Relaxed surfaces of Ti3SnN (Cmcm)

Miller indices refer to the conventional cell with roughly a = 3.2 Å, b = 11.1 Å, c = 8.3 Å. A slab's termination, or an adsorbate's site, needn't be the most stable one. Unless it was free, the lattice is the bulk crystal's, which may come from another functional.

A (130) slab (10 N, 10 Sn and 30 Ti atoms), relaxed in r2SCAN:
50
Lattice="7.366 0 0 0 8.4174 0 0 0 25.4668" pbc="T T F"
Sn 2.325 6.313 7.146
Ti 0.005 4.619 7.756
Ti 5.058 6.313 7.831
Ti 0.005 8.007 7.756
N 5.444 0.01 7.917
N 5.444 4.199 7.917
Sn 1.266 2.104 7.961
Ti 3.46 0.34 8.283
Ti 5.752 2.104 8.34
Ti 3.46 3.869 8.283
Sn 0.262 6.313 9.869
Ti 5.387 4.522 10.035
Ti 3.093 6.313 10.039
Ti 5.387 8.105 10.035
N 3.365 0.014 10.307
N 3.365 4.194 10.307
Ti 3.684 2.104 10.51
Ti 1.363 0.363 10.6
Ti 1.363 3.845 10.6
Sn 6.555 2.104 10.952
Sn 5.625 6.313 12.221
Ti 3.377 4.508 12.331
Ti 3.377 8.118 12.331
Ti 1.148 6.313 12.556
N 1.4 0 12.733
N 1.4 4.209 12.733
Ti 1.651 2.104 12.91
Ti 6.788 0.299 13.136
Ti 6.788 3.909 13.136
Sn 4.541 2.104 13.245
Sn 3.61 6.313 14.515
Ti 1.436 4.572 14.867
Ti 1.436 8.054 14.867
Ti 6.482 6.313 14.957
N 6.8 4.223 15.159
N 6.8 8.403 15.159
Ti 4.779 0.313 15.432
Ti 7.072 2.104 15.428
Ti 4.779 3.896 15.432
Sn 2.538 2.104 15.598
Ti 4.413 6.313 17.126
Ti 6.705 4.549 17.184
Ti 6.705 8.077 17.184
N 4.721 4.219 17.55
Sn 1.533 6.313 17.506
N 4.721 8.407 17.55
Ti 5.107 2.104 17.636
Ti 2.795 0.41 17.711
Ti 2.795 3.799 17.711
Sn 0.474 2.104 18.321

A (010) slab (6 N, 6 Sn and 18 Ti atoms), relaxed in r2SCAN:
30
Lattice="3.1251 0 0 0 8.4174 0 0 0 31.8726" pbc="T T F"
Sn 0 6.313 7.407
Ti 1.563 4.438 8.928
Ti 1.563 8.188 8.928
Ti 0 2.104 9.987
N 0 0.02 10.239
N 0 4.188 10.239
Ti 0 6.313 10.531
Ti 1.563 0.289 11.573
Ti 1.563 3.919 11.573
Sn 1.563 6.313 13.012
Sn 0 2.104 13.153
Ti 0 4.519 14.627
Ti 0 8.107 14.627
Ti 1.563 2.104 15.585
N 1.563 0 15.936
N 1.563 4.209 15.936
Ti 1.563 6.313 16.288
Ti 0 0.311 17.246
Ti 0 3.898 17.246
Sn 0 6.313 18.719
Sn 1.563 2.104 18.86
Ti 1.563 4.498 20.299
Ti 1.563 8.128 20.299
Ti 0 2.104 21.341
N 0 4.229 21.634
N 0 8.397 21.634
Ti 0 6.313 21.886
Ti 1.563 0.229 22.944
Ti 1.563 3.979 22.944
Sn 0 2.104 24.466
